Relaxed crystal structures

Ta4C3 (R-3m), no spin, relaxed in r2SCAN:
{"group": "R-3m", "cell": {"a": 3.134, "c": 30.296}, "sites": [["Ta", "6c", 0, 0, 0.126], ["Ta", "6c", 0, 0, 0.2895], ["C", "3a", 0, 0, 0], ["C", "6c", 0, 0, 0.4196]]}
